Relaxed structures from a DFT study of an O vacancy near the interface of amorphous SiO2 on amorphous InGaZnO4 (model 2)

They can include metastable forms and reference structures, such as a clean host or a free molecule. Learned potentials proposed many of the starting structures, and made any amorphous part.

A periodic cell (Ga20In20O149Si35Zn20, charge +2), relaxed in HSE06:
244
Lattice="11 0 0 0 11 0 0 0 26.7144" pbc="T T T"
In 10.996 9.041 0.056
Zn 8.973 1.16 0.212
O 6.906 1.408 0.165
O 3.539 9.082 0.169
O 7.192 3.904 0.509
Zn 10.672 3.538 0.602
O 6.645 6.852 0.704
Zn 5.823 0.075 0.928
O 6.806 9.439 0.886
O 9.736 10.559 0.938
Ga 2.521 10.54 1.147
Zn 2.667 7.592 1.251
O 9.791 7.871 1.331
Zn 2.33 2.575 1.74
O 3.946 6.254 1.709
O 4.198 0.068 1.842
O 9.482 2.414 1.762
O 1.458 9.185 1.852
O 0.972 4.09 2.01
O 9.004 5.359 2.015
O 1.599 0.872 2.199
In 8.515 9.234 2.209
Zn 10.713 6.544 2.311
Zn 10.545 0.755 2.408
In 7.857 3.47 2.548
In 5.71 6.66 2.577
O 1.488 6.834 2.964
O 3.431 3.327 3.077
In 2.833 5.271 3.19
O 6.573 2.08 3.414
O 7.436 7.675 3.39
Ga 4.525 10.328 3.523
O 8.931 10.841 3.456
O 6.734 5.101 3.647
Ga 1.632 8.59 3.662
In 0.051 3.593 3.773
Ga 8.467 6.031 3.752
O 3.53 8.802 3.771
O 6.326 10.25 3.797
Zn 4.779 2.419 4.105
Ga 7.414 0.691 4.29
Zn 1.875 0.852 4.297
O 0.105 1.644 4.286
O 9.127 4.06 4.305
O 4.415 6.276 4.416
O 10.047 6.737 4.361
O 3.821 0.648 4.611
O 0.89 10.009 4.657
Zn 10.046 0.024 5.139
O 1.438 4.647 5.142
Zn 6.889 8.694 5.06
Ga 5.696 5.175 5.335
Ga 3.736 7.731 5.466
O 8.592 1.336 5.605
O 1.811 7.769 5.551
O 4.489 3.709 5.652
O 8.409 9.55 5.933
O 5.065 9.008 6.004
Ga 2.71 3.662 6.147
In 0.221 6.333 6.056
O 6.657 6.754 6.089
O 2.195 1.896 6.307
In 8.915 3.286 6.26
O 6.118 1.009 6.401
O 6.963 4.223 6.416
Ga 1.127 9.476 6.467
In 4.351 0.006 6.6
O 9.526 5.267 6.915
O 4.049 6.664 7.037
O 10.955 10.949 6.995
Zn 7.821 0.417 7.234
Ga 7.763 5.809 7.24
O 2.717 9.84 7.292
Ga 0.82 1.478 7.45
Zn 6.132 2.705 7.413
O 10.917 8.316 7.415
Ga 9.109 8.822 7.411
Zn 5.626 7.766 7.514
O 10.665 2.943 7.828
O 2.671 4.097 7.976
O 8.048 2.318 8.074
O 1.151 6.168 8.142
O 8.289 7.416 8.245
Ga 3.047 6.012 8.374
O 8.511 10.156 8.597
O 4.318 0.567 8.719
Zn 0.697 4.375 8.719
Zn 3.386 2.412 8.856
O 7.192 5.333 8.994
O 1.594 1.398 9.11
O 5.494 8.761 9.103
Ga 9.267 2.883 9.236
O 5.387 2.994 9.165
Ga 0.733 7.806 9.186
In 3.548 9.657 9.23
O 2.661 7.705 9.604
Zn 10.144 10.548 9.603
Ga 8.749 6.247 9.731
Ga 5.711 4.653 9.839
O 4.16 5.686 9.838
O 0.812 9.614 9.92
O 9.543 4.505 10.083
In 7.23 9.16 10.122
O 10.377 7.138 10.198
O 9.905 1.483 10.29
Ga 0.743 1.946 10.595
O 1.072 3.808 10.729
In 4.98 1.13 10.796
O 3.434 2.485 10.852
O 6.707 0.051 10.976
O 7.878 7.235 11.081
Ga 3.71 7.033 11.174
O 9.117 9.72 11.185
O 3.683 10.434 11.24
Ga 2.757 3.923 11.644
O 5.918 4.745 11.662
Zn 10.629 4.785 11.751
In 1.621 10.067 11.796
In 8.45 0.506 12.008
O 5.231 7.786 12.021
O 0.826 1.018 12.148
In 9.69 7.965 12.159
O 2.971 5.655 12.253
O 2.654 8.215 12.349
O 8.239 2.413 12.657
Zn 6.499 3.34 12.749
In 6.735 6.388 12.671
O 10.754 6.324 12.809
O 5.389 1.844 13.05
In 4.287 9.39 13.069
Zn 1.399 7.046 13.278
O 0.301 9.013 13.34
O 2.59 3.416 13.418
O 10.471 3.512 13.354
O 7.899 4.684 13.607
O 8.19 7.58 13.731
Si 8.904 3.429 13.768
O 2.332 10.533 13.846
In 0.997 2.119 13.873
O 8.639 10.753 13.864
O 5.453 10.494 14.241
In 3.456 5.057 14.271
O 5.324 6.076 14.402
Si 5.363 1.07 14.492
Si 1.058 9.842 14.543
O 2.207 6.498 15.123
O 10.979 10.932 15.096
Si 9.37 10.547 15.233
O 4 1.485 15.286
O 8.851 2.864 15.301
Si 8.293 7.777 15.305
O 6.551 1.638 15.471
O 4.159 8.139 15.567
Si 5.381 7.056 15.707
O 9.22 9.002 15.744
O 1.518 2.468 15.75
O 1.546 8.915 15.769
O 6.784 7.807 15.905
O 9.008 6.493 16.103
Si 2.624 7.767 16.064
Si 7.973 1.834 16.206
Si 3.042 2.391 16.171
O 3.761 3.955 16.174
O 8.771 0.459 16.412
O 5.087 6.099 16.969
Si 4.545 4.663 17.453
Si 9.152 5.923 17.54
O 2.671 7.548 17.645
O 3.054 1.977 17.712
O 7.9 2.396 17.73
O 5.768 3.747 17.895
O 8.077 4.962 18.088
O 10.337 6.351 18.436
O 0.657 0.839 18.478
Si 7.232 3.6 18.525
O 3.551 4.853 18.675
Si 1.94 1.801 18.858
Si 2.666 7.944 19.215
O 1.361 3.232 19.342
O 9.815 9.797 19.368
O 3.034 9.484 19.47
Si 10.81 0.076 19.644
O 1.204 7.555 19.771
O 2.834 1.101 20.011
Si 10.919 6.649 19.98
O 3.707 7.05 20.047
O 7.262 3.55 20.121
Si 3.83 5.454 20.167
O 9.899 1.17 20.439
Si 2.544 10.607 20.545
O 0.195 5.207 20.628
O 5.33 5.187 20.614
O 0.949 10.473 20.63
O 9.806 7.532 20.721
Si 1.31 4.016 20.756
Si 9.306 9.075 20.769
O 2.717 4.751 21.093
O 7.714 9.095 21.074
Si 6.478 4.327 21.339
Si 9.367 0.669 21.897
O 1.019 2.893 21.864
O 7.751 0.579 22.011
O 9.837 10.078 21.962
O 3.175 10.45 21.986
O 7.439 5.332 22.12
O 5.759 3.25 22.275
Si 7.226 10.048 22.329
O 5.64 9.9 22.384
O 10.01 1.629 23.011
Si 4.357 10.607 23.048
Si 0.46 2.314 23.258
O 8.698 7.378 23.336
O 4.775 1.115 23.393
O 9.659 5.018 23.381
Si 8.242 5.819 23.448
Si 5.219 2.629 23.642
O 7.835 9.726 23.8
O 1.356 1.232 24.075
O 3.884 3.38 24.213
O 0.5 3.533 24.293
O 0.935 6.053 24.304
Si 8.838 8.593 24.401
O 3.84 9.921 24.397
Si 10.777 4.942 24.517
O 6.383 2.776 24.762
O 7.49 5.525 24.811
O 3.22 7.357 24.835
O 10.289 9.049 24.841
Si 2.05 6.401 25.421
O 5.574 8.351 25.441
Si 3.989 8.673 25.394
Si 1.178 1.283 25.699
Si 3.414 3.542 25.746
O 8.142 8.055 25.797
O 2.724 4.982 25.951
O 10.182 4.953 26.042
O 10.756 1.851 26.204
O 2.341 2.383 26.299
O 1.512 10.827 26.307
Si 6.299 2.859 26.378
Si 6.716 8.208 26.538
O 1.306 7.181 26.619
O 4.709 3.176 26.692
In 8.284 5.701 26.706

A periodic cell (Ga20In20O149Si35Zn20, charge +2), relaxed in HSE06:
244
Lattice="11 0 0 0 11 0 0 0 26.7144" pbc="T T T"
O 6.957 1.442 0.133
In 8.36 5.747 0.082
In 0.011 9.047 0.096
Zn 9.015 1.161 0.204
O 3.549 9.081 0.159
O 7.236 3.935 0.529
Zn 10.702 3.538 0.611
O 6.716 6.902 0.749
Zn 5.873 0.148 0.944
O 6.79 9.471 0.932
O 9.743 10.56 0.978
Ga 2.548 10.553 1.106
Zn 2.69 7.593 1.242
O 9.768 7.845 1.333
Zn 2.333 2.592 1.716
O 3.966 6.261 1.718
O 4.224 0.064 1.802
O 9.508 2.412 1.762
O 1.461 9.202 1.812
O 0.979 4.099 2.026
O 1.618 0.88 2.15
O 9.049 5.335 2.074
In 8.503 9.225 2.248
Zn 10.711 6.539 2.34
Zn 10.553 0.749 2.412
In 7.884 3.437 2.574
In 5.725 6.662 2.593
O 1.486 6.847 2.945
O 3.474 3.345 3.008
In 2.831 5.271 3.189
O 6.585 2.02 3.354
O 7.45 7.645 3.454
Ga 4.534 10.27 3.461
O 8.915 10.798 3.523
O 6.738 5.074 3.637
Ga 1.621 8.6 3.628
O 3.515 8.763 3.727
In 0.051 3.611 3.798
Ga 8.475 5.992 3.803
O 6.323 10.194 3.78
Zn 4.789 2.392 4.005
Zn 1.889 0.821 4.227
O 0.137 1.645 4.237
Ga 7.353 0.659 4.356
O 9.132 4.059 4.372
O 4.409 6.256 4.439
O 10.048 6.716 4.409
O 3.824 0.626 4.493
O 0.896 10.008 4.613
Zn 10.07 0.117 5.123
O 1.507 4.642 5.087
Zn 6.841 8.688 5.099
Ga 5.715 5.136 5.305
Ga 3.682 7.709 5.464
O 1.76 7.776 5.546
O 8.572 1.329 5.606
O 4.554 3.644 5.601
O 4.988 9.001 5.981
Ga 2.745 3.605 6.103
In 0.235 6.328 6.069
O 6.609 6.718 6.127
O 8.233 9.573 6.136
O 6.102 0.958 6.259
O 2.33 1.8 6.297
In 8.97 3.224 6.349
O 7.025 4.221 6.395
Ga 1.057 9.475 6.448
In 4.253 0.052 6.491
O 10.946 10.958 6.918
O 9.518 5.313 7.084
O 3.903 6.706 7.083
Zn 7.792 0.364 7.226
Zn 6.087 2.692 7.208
Ga 7.704 5.786 7.299
O 2.65 9.864 7.268
Ga 0.832 1.489 7.38
O 10.799 2.997 7.364
O 10.834 8.304 7.425
Zn 5.536 7.729 7.473
Ga 9.03 8.821 7.556
O 2.756 4.091 7.869
O 8.018 2.236 8.09
O 1.017 6.085 8.186
O 8.194 7.388 8.349
Ga 2.91 5.892 8.353
Zn 10.84 4.526 8.546
O 4.334 0.566 8.584
Zn 3.248 2.473 8.84
O 8.36 10.101 8.802
O 5.34 3.055 8.95
O 1.543 1.473 9.081
O 7.085 5.29 9.051
O 5.404 8.706 9.054
In 3.529 9.636 9.136
Ga 0.586 7.761 9.187
O 2.491 7.745 9.636
Ga 8.563 2.672 9.753
Ga 5.557 4.633 9.849
Ga 8.645 6.149 9.794
O 4.019 5.675 9.879
O 0.408 9.499 10.003
Zn 9.826 10.584 9.99
O 9.425 4.361 10.071
O 10.265 7.032 10.248
In 7.064 8.999 10.185
In 5.237 1.28 10.314
O 9.865 1.494 10.329
Ga 0.638 1.947 10.575
O 3.673 2.593 10.807
O 7.222 2.025 10.943
O 0.979 3.704 11.08
O 7.81 7.178 11.134
O 3.439 10.469 11.05
Ga 3.509 7.047 11.162
O 6.06 10.567 11.316
O 8.735 9.755 11.599
Ga 2.737 3.848 11.68
O 5.92 4.746 11.717
In 1.521 9.948 11.666
O 5.115 7.844 11.845
O 0.955 0.915 12.042
Zn 10.422 4.478 12.081
In 9.66 7.866 12.173
In 7.673 0.41 12.315
O 2.915 5.615 12.328
O 2.605 8.21 12.422
Zn 6.775 3.268 12.476
In 6.484 6.524 12.603
In 4.409 9.656 12.709
O 8.63 3.538 12.947
O 10.689 6.198 12.894
Zn 1.415 6.85 13.233
O 0.234 9.024 13.271
O 3.002 3.228 13.414
O 6.332 1.702 13.52
In 1.569 1.719 13.835
O 8.11 7.342 13.76
O 10.876 2.972 13.868
O 2.362 10.557 13.856
O 9.048 0.943 13.98
Si 9.345 2.683 14.099
O 5.612 10.371 14.233
In 3.544 4.959 14.303
O 5.367 6.119 14.415
Si 1.109 9.733 14.455
Si 5.721 0.881 14.794
O 8.836 9.455 15.097
O 0.135 10.864 15.108
O 2.251 6.328 15.176
Si 8.171 7.992 15.212
Si 9.542 10.898 15.21
O 4.306 1.432 15.337
O 8.662 2.942 15.562
O 4.104 8.105 15.648
O 1.488 8.734 15.648
O 1.843 2.306 15.745
Si 5.371 7.111 15.725
O 6.708 7.987 15.877
O 6.73 1.139 16.061
Si 2.59 7.649 16.068
Si 3.323 2.318 16.246
O 4.015 3.892 16.208
O 9.074 7.067 16.27
O 9.176 0.58 16.608
Si 8.106 1.792 16.586
O 5.227 6.114 16.981
Si 4.729 4.667 17.482
Si 9.239 6.194 17.549
O 2.562 7.532 17.665
O 3.296 1.946 17.799
O 8.244 5.074 17.941
O 5.99 3.813 17.957
O 8.105 2.426 18.062
O 0.828 0.828 18.488
O 10.457 6.488 18.452
Si 7.445 3.768 18.625
O 3.694 4.835 18.67
Si 2.107 1.797 18.884
Si 2.705 7.969 19.219
O 1.503 3.234 19.324
O 9.937 9.8 19.368
O 3.088 9.51 19.453
Si 10.934 0.088 19.64
O 1.304 7.582 19.914
Si 0.002 6.685 20.028
O 3.812 7.084 19.964
O 2.945 1.109 20.085
Si 3.906 5.494 20.147
O 7.494 3.866 20.208
O 10.003 1.193 20.391
O 0.239 5.197 20.583
O 5.389 5.252 20.644
Si 2.633 10.607 20.578
Si 1.388 4.037 20.727
O 1.038 10.492 20.666
O 9.874 7.553 20.763
Si 9.398 9.106 20.782
O 2.767 4.826 21.062
O 7.802 9.132 21.061
Si 6.561 4.48 21.415
Si 9.438 0.721 21.849
O 1.101 2.93 21.846
O 7.82 0.63 21.928
O 9.911 10.133 21.956
O 3.256 10.404 22.015
O 7.396 5.537 22.248
O 5.881 3.31 22.266
Si 7.306 10.107 22.3
O 5.724 9.935 22.361
O 10.055 1.698 22.958
Si 4.452 10.639 23.051
Si 0.509 2.362 23.233
O 4.864 1.164 23.331
O 9.651 5.082 23.418
O 8.781 7.485 23.4
Si 8.279 5.948 23.543
Si 5.302 2.676 23.62
O 7.908 9.843 23.783
O 1.393 1.277 24.048
O 3.952 3.407 24.18
O 0.517 3.577 24.267
O 0.951 6.09 24.289
Si 8.887 8.72 24.442
O 3.97 9.989 24.43
Si 10.796 4.981 24.529
O 6.455 2.838 24.749
O 3.225 7.423 24.784
O 7.547 5.661 24.915
O 10.339 9.175 24.88
Si 2.082 6.443 25.389
Si 4.028 8.7 25.39
O 5.599 8.322 25.467
Si 1.219 1.315 25.675
Si 3.467 3.58 25.712
O 8.172 8.213 25.828
O 2.788 5.028 25.895
O 10.23 4.973 26.063
O 10.792 1.868 26.189
O 2.376 2.434 26.262
O 1.565 10.861 26.266
Si 6.355 2.905 26.369
O 1.336 7.194 26.603
Si 6.744 8.252 26.568
O 4.758 3.21 26.66

A periodic cell (Ga20In20O149Si35Zn20, charge +1, net moment 1 μB), relaxed in HSE06:
244
Lattice="11 0 0 0 11 0 0 0 26.7144" pbc="T T T"
In 0 9.061 0.063
Zn 8.981 1.176 0.208
O 6.911 1.413 0.175
O 3.549 9.099 0.177
O 7.196 3.905 0.508
Zn 10.679 3.554 0.595
O 6.649 6.857 0.704
Zn 5.831 0.077 0.937
O 6.816 9.445 0.892
O 9.742 10.582 0.949
Ga 2.528 10.561 1.146
Zn 2.673 7.608 1.25
O 9.805 7.905 1.355
Zn 2.339 2.594 1.727
O 3.951 6.27 1.709
O 4.205 0.084 1.85
O 9.489 2.433 1.756
O 1.465 9.206 1.85
O 0.98 4.109 2.002
O 9.01 5.374 2.003
O 1.61 0.893 2.199
In 8.52 9.259 2.225
Zn 10.721 6.554 2.303
Zn 10.549 0.778 2.412
In 7.862 3.476 2.549
In 5.716 6.678 2.575
O 1.496 6.852 2.959
O 3.44 3.342 3.067
In 2.84 5.286 3.191
O 6.578 2.095 3.432
O 7.442 7.687 3.394
Ga 4.529 10.341 3.532
O 8.924 10.869 3.469
O 6.741 5.115 3.633
Ga 8.478 6.043 3.74
Ga 1.635 8.607 3.659
In 0.064 3.615 3.768
O 3.534 8.814 3.77
O 6.33 10.259 3.795
Zn 4.776 2.429 4.102
Ga 7.4 0.705 4.331
Zn 1.883 0.873 4.304
O 0.11 1.664 4.276
O 9.138 4.073 4.296
O 4.423 6.291 4.414
O 10.057 6.745 4.354
O 3.829 0.657 4.624
O 0.898 10.027 4.653
Zn 10.053 0.045 5.139
O 1.454 4.668 5.132
Zn 6.892 8.705 5.066
Ga 5.709 5.188 5.322
Ga 3.736 7.745 5.466
O 1.811 7.787 5.546
O 8.609 1.353 5.622
O 4.499 3.725 5.65
O 8.412 9.563 5.933
O 5.068 9.018 6.005
In 0.228 6.353 6.059
O 6.654 6.765 6.09
Ga 2.718 3.686 6.159
O 2.199 1.918 6.294
In 8.945 3.301 6.262
O 6.139 1.005 6.367
O 6.994 4.24 6.377
Ga 1.131 9.497 6.467
In 4.366 0.012 6.622
O 9.539 5.287 6.904
O 4.032 6.679 7.035
O 10.971 10.972 6.983
Ga 7.775 5.822 7.232
Zn 7.835 0.446 7.261
Zn 6.132 2.733 7.345
O 2.722 9.852 7.296
O 10.917 8.336 7.409
Ga 9.109 8.839 7.414
Ga 0.839 1.494 7.455
Zn 5.62 7.763 7.515
O 10.669 2.95 7.811
O 2.65 4.122 7.978
O 8.04 2.337 8.076
O 1.137 6.186 8.144
O 8.288 7.43 8.24
Ga 3.036 6.029 8.382
O 8.506 10.163 8.607
O 4.345 0.551 8.749
Zn 0.679 4.392 8.738
Zn 3.426 2.433 8.868
O 5.34 3.081 9.032
O 7.221 5.328 8.979
O 1.635 1.428 9.104
O 5.487 8.749 9.104
Ga 9.274 2.879 9.234
Ga 0.722 7.821 9.193
In 3.544 9.649 9.243
O 2.643 7.71 9.614
Zn 10.122 10.543 9.646
Ga 8.756 6.253 9.731
Ga 5.712 4.672 9.808
O 4.175 5.727 9.827
O 0.807 9.63 9.921
O 9.589 4.512 10.049
In 7.221 9.132 10.13
O 10.357 7.17 10.197
O 9.928 1.482 10.266
Ga 0.75 1.928 10.591
O 1.092 3.786 10.734
In 4.937 1.053 10.896
O 3.509 2.507 10.859
O 6.685 0.015 10.981
O 7.861 7.221 11.078
Ga 3.707 7.016 11.197
O 9.1 9.708 11.206
O 3.659 10.382 11.274
O 5.946 4.739 11.625
Ga 2.757 3.894 11.672
Zn 10.633 4.746 11.756
In 1.6 10.031 11.818
O 5.218 7.773 12.047
In 8.391 0.456 12.063
O 0.854 1.006 12.145
In 9.659 7.943 12.201
O 2.993 5.621 12.267
O 2.627 8.174 12.366
O 8.236 2.395 12.591
Zn 6.49 3.331 12.73
In 6.732 6.371 12.695
O 10.755 6.297 12.781
O 5.393 1.827 13.06
In 4.243 9.321 13.154
O 10.459 3.474 13.332
Zn 1.381 7.006 13.311
O 0.276 8.992 13.337
O 2.567 3.386 13.435
O 7.878 4.627 13.6
O 8.184 7.546 13.741
Si 8.89 3.377 13.751
In 0.968 2.089 13.896
O 2.302 10.497 13.865
O 8.591 10.723 13.906
O 5.443 10.482 14.227
In 3.449 5.02 14.303
O 5.316 6.033 14.394
Si 5.357 1.05 14.508
Si 1.019 9.813 14.559
O 2.195 6.465 15.13
O 10.939 10.901 15.103
O 8.854 2.747 15.247
O 3.986 1.459 15.284
Si 9.329 10.49 15.271
Si 8.326 7.664 15.35
O 6.537 1.61 15.488
O 4.144 8.118 15.504
Si 5.382 7.033 15.692
O 9.222 8.945 15.741
O 1.512 2.418 15.765
O 1.523 8.875 15.765
O 6.777 7.776 15.874
O 9.03 6.397 16.043
Si 2.619 7.743 16.061
Si 7.964 1.796 16.227
Si 3.036 2.36 16.188
O 3.748 3.922 16.188
O 8.731 0.402 16.45
O 5.011 6.101 16.944
Si 9.467 5.514 17.332
Si 4.55 4.65 17.46
O 2.698 7.563 17.639
O 3.058 1.938 17.724
O 7.899 2.403 17.72
O 5.792 3.763 17.871
O 8.104 5.007 18.067
O 10.28 6.436 18.386
O 0.66 0.828 18.495
Si 7.29 3.681 18.48
O 3.559 4.83 18.687
Si 1.941 1.793 18.874
Si 2.642 7.939 19.216
O 1.367 3.225 19.337
O 9.804 9.814 19.382
O 3.018 9.482 19.477
Si 10.804 0.078 19.662
O 1.186 7.556 19.752
Si 10.86 6.659 19.876
O 2.83 1.096 20.036
O 3.694 7.049 20.041
O 7.253 3.57 20.09
Si 3.815 5.454 20.172
O 9.903 1.18 20.458
O 0.165 5.222 20.572
Si 2.535 10.599 20.556
Si 1.274 4.047 20.729
O 5.304 5.194 20.654
O 9.824 7.543 20.745
O 0.941 10.479 20.659
Si 9.303 9.065 20.77
O 2.687 4.765 21.091
O 7.709 9.099 21.09
Si 6.49 4.335 21.31
Si 9.365 0.671 21.909
O 0.983 2.929 21.855
O 7.748 0.588 22.036
O 9.821 10.079 21.976
O 3.174 10.432 21.996
O 7.442 5.34 22.111
O 5.799 3.249 22.271
Si 7.234 10.052 22.339
O 5.646 9.91 22.407
O 10.007 1.631 23.029
Si 4.357 10.619 23.049
Si 0.454 2.334 23.246
O 8.707 7.38 23.349
O 4.757 1.135 23.383
O 9.66 5.02 23.383
Si 8.243 5.821 23.434
Si 5.234 2.64 23.626
O 7.833 9.727 23.819
O 1.361 1.254 24.064
O 3.907 3.406 24.207
O 0.505 3.543 24.3
O 0.939 6.067 24.308
Si 8.845 8.598 24.404
O 3.852 9.947 24.414
Si 10.782 4.954 24.512
O 6.389 2.764 24.764
O 7.486 5.524 24.8
O 3.223 7.379 24.842
O 10.293 9.062 24.854
Si 2.054 6.417 25.421
Si 3.997 8.693 25.399
O 5.581 8.361 25.45
Si 1.187 1.302 25.686
Si 3.427 3.56 25.734
O 8.154 8.053 25.807
O 2.737 4.999 25.948
O 10.187 4.968 26.04
O 10.766 1.864 26.206
O 2.35 2.402 26.288
O 1.523 10.848 26.304
Si 6.302 2.86 26.376
Si 6.727 8.214 26.542
O 1.311 7.193 26.623
O 4.714 3.187 26.69
In 8.28 5.698 26.688

A periodic cell (Ga20In20O149Si35Zn20), relaxed in HSE06:
244
Lattice="11 0 0 0 11 0 0 0 26.7144" pbc="T T T"
In 8.341 5.666 0.046
O 6.945 1.384 0.127
In 10.992 9.04 0.066
O 3.521 9.061 0.113
Zn 9.005 1.139 0.204
O 7.221 3.877 0.522
Zn 10.706 3.496 0.619
O 6.737 6.859 0.737
Zn 5.867 0.077 0.928
O 6.815 9.422 0.909
O 9.747 10.55 0.984
Ga 2.542 10.531 1.1
Zn 2.675 7.572 1.217
O 9.787 7.86 1.347
O 9.489 2.387 1.745
Zn 2.332 2.588 1.729
O 3.989 6.281 1.718
O 4.227 0.018 1.801
O 1.466 9.178 1.808
O 0.972 4.079 2.028
O 1.634 0.868 2.146
O 9.053 5.328 2.056
Zn 10.733 6.537 2.326
In 8.518 9.241 2.268
Zn 10.557 0.76 2.428
In 7.904 3.435 2.595
In 5.754 6.675 2.597
O 1.512 6.843 2.945
O 3.511 3.365 2.973
In 2.881 5.29 3.216
O 6.606 2.043 3.404
O 7.481 7.658 3.456
Ga 4.558 10.291 3.493
O 8.934 10.832 3.537
Ga 1.64 8.603 3.637
O 6.768 5.09 3.65
O 3.533 8.787 3.74
In 0.099 3.645 3.848
Ga 8.507 5.994 3.803
O 6.356 10.217 3.781
Zn 4.805 2.432 4.03
O 0.166 1.665 4.228
Zn 1.913 0.836 4.253
Ga 7.37 0.684 4.42
O 9.159 4.062 4.38
O 4.456 6.296 4.429
O 10.091 6.7 4.406
O 3.854 0.655 4.515
O 0.923 10.027 4.618
Zn 10.092 0.13 5.15
O 1.557 4.675 5.098
Zn 6.885 8.704 5.125
Ga 5.746 5.174 5.337
Ga 3.723 7.751 5.469
O 4.565 3.699 5.59
O 1.791 7.809 5.551
O 8.617 1.358 5.654
O 5.03 9.048 5.984
In 0.26 6.376 6.116
O 6.638 6.75 6.148
O 8.316 9.587 6.104
Ga 2.781 3.66 6.16
O 6.159 0.998 6.283
O 2.365 1.853 6.311
In 9.014 3.263 6.395
O 7.05 4.248 6.418
In 4.3 0.112 6.542
Ga 1.105 9.521 6.469
O 0.011 0.017 6.922
O 9.552 5.336 7.09
O 3.954 6.725 7.051
Zn 7.848 0.411 7.293
Zn 6.166 2.721 7.307
Ga 7.74 5.819 7.329
O 2.699 9.921 7.287
Ga 0.888 1.537 7.429
O 10.865 3.055 7.385
Zn 5.552 7.78 7.508
O 10.882 8.368 7.453
Ga 9.058 8.864 7.578
O 2.829 4.161 7.915
O 8.056 2.308 8.15
O 1.051 6.128 8.18
O 8.23 7.417 8.339
Ga 2.96 5.996 8.386
O 4.396 0.665 8.623
Zn 10.904 4.573 8.604
O 8.378 10.147 8.782
Zn 3.323 2.548 8.902
O 5.417 3.106 9.044
O 1.624 1.525 9.119
O 7.183 5.294 9.073
O 5.426 8.79 9.067
Ga 0.653 7.859 9.238
In 3.547 9.744 9.197
O 2.558 7.774 9.556
Ga 8.595 2.745 9.834
O 4.167 5.8 9.834
Ga 8.694 6.231 9.829
Ga 5.656 4.697 9.945
Zn 9.831 10.624 10.018
O 0.492 9.612 10.067
O 9.948 1.554 10.205
O 9.487 4.436 10.158
O 10.313 7.122 10.248
In 7.036 9.033 10.297
In 5.286 1.403 10.438
Ga 0.67 2.038 10.576
O 3.696 2.681 10.879
O 1.017 3.821 10.989
O 7.371 2.215 11.146
O 3.468 10.594 11.081
Ga 3.669 7.104 11.159
O 7.851 7.199 11.164
O 6.099 10.694 11.307
O 8.721 9.806 11.518
Ga 2.734 3.918 11.73
O 5.971 4.786 11.767
In 1.55 10.154 11.769
O 5.258 7.9 11.9
Zn 10.561 4.73 11.993
O 0.887 1.142 12.161
In 9.642 8.023 12.229
O 2.995 5.694 12.272
O 2.67 8.286 12.285
In 7.632 0.448 12.459
Zn 6.97 3.45 12.75
In 6.667 6.484 12.769
In 4.369 9.669 12.773
O 10.729 6.386 12.88
Zn 1.438 7.086 13.201
O 0.296 9.107 13.325
O 6.22 1.868 13.52
O 2.619 3.438 13.502
O 8.065 4.796 13.696
O 10.378 3.626 13.815
O 8.095 7.724 13.76
O 2.444 10.508 13.81
O 8.957 0.667 13.918
In 0.925 2.176 13.932
O 5.595 10.501 14.179
In 3.49 5.111 14.292
O 5.309 6.218 14.441
Si 1.143 9.885 14.507
Si 5.627 1.005 14.766
Si 9.167 4.212 14.783
O 0.168 0.077 15.049
O 2.189 6.535 15.07
O 4.175 1.562 15.23
Si 9.531 10.952 15.209
Si 8.199 8.083 15.329
O 9.024 9.449 15.433
O 8.363 3.009 15.532
O 4.084 8.232 15.627
O 1.641 2.451 15.773
Si 5.342 7.216 15.75
O 1.488 8.94 15.764
O 6.669 8.088 15.885
Si 2.567 7.786 16.045
O 6.603 1.138 16.065
Si 3.173 2.411 16.146
O 3.853 3.994 16.179
O 8.982 7.048 16.256
O 9.177 0.742 16.565
Si 7.985 1.821 16.552
Si 9.38 5.61 16.865
O 5.102 6.197 16.984
Si 4.629 4.732 17.455
O 2.609 7.479 17.608
O 3.202 1.912 17.669
O 8.18 5.011 17.802
O 5.87 3.843 17.88
O 10.523 5.978 17.995
O 7.929 2.378 18.064
O 0.783 0.713 18.385
Si 7.363 3.814 18.507
O 3.613 4.831 18.675
Si 2.044 1.708 18.769
O 1.408 3.114 19.236
Si 2.531 7.864 19.173
O 9.885 9.722 19.194
O 2.951 9.395 19.441
Si 10.791 6.44 19.541
Si 10.871 10.99 19.527
O 1.046 7.453 19.614
O 2.909 1.016 19.953
O 7.343 3.926 20.109
O 3.549 7.008 20.07
Si 3.741 5.422 20.184
O 9.933 1.069 20.306
O 9.629 7.342 20.259
O 0.085 5.079 20.394
Si 9.279 8.91 20.509
Si 2.556 10.547 20.514
Si 1.216 3.934 20.616
O 0.96 10.466 20.621
O 5.196 5.226 20.779
O 7.694 8.981 20.899
O 2.595 4.683 21.035
Si 6.47 4.457 21.366
Si 9.405 0.506 21.739
O 7.786 0.468 21.83
O 0.924 2.825 21.753
O 9.812 9.887 21.756
O 3.205 10.418 21.957
O 5.898 3.228 22.241
O 7.324 5.488 22.233
Si 7.26 9.946 22.164
O 5.669 9.832 22.268
O 10.039 1.418 22.905
Si 4.428 10.568 22.977
Si 0.431 2.217 23.155
O 4.887 1.073 23.321
O 9.598 4.959 23.388
O 8.84 7.37 23.361
Si 8.25 5.862 23.498
Si 5.314 2.595 23.586
O 7.856 9.681 23.659
O 1.371 1.2 24.016
O 3.959 3.325 24.155
O 0.425 3.44 24.193
O 0.929 5.965 24.285
O 3.945 9.886 24.346
Si 8.88 8.637 24.368
Si 10.757 4.861 24.483
O 6.452 2.769 24.738
O 3.202 7.345 24.782
O 10.305 9.154 24.844
O 7.523 5.612 24.886
Si 2.054 6.36 25.378
Si 4.008 8.639 25.356
O 5.58 8.271 25.474
Si 1.2 1.27 25.641
Si 3.464 3.507 25.68
O 8.166 8.154 25.771
O 2.784 4.955 25.879
O 10.203 4.877 26.027
O 10.783 1.825 26.184
O 2.365 2.374 26.226
O 1.538 10.819 26.259
Si 6.346 2.844 26.357
Si 6.757 8.201 26.544
O 4.748 3.144 26.642
O 1.314 7.13 26.588
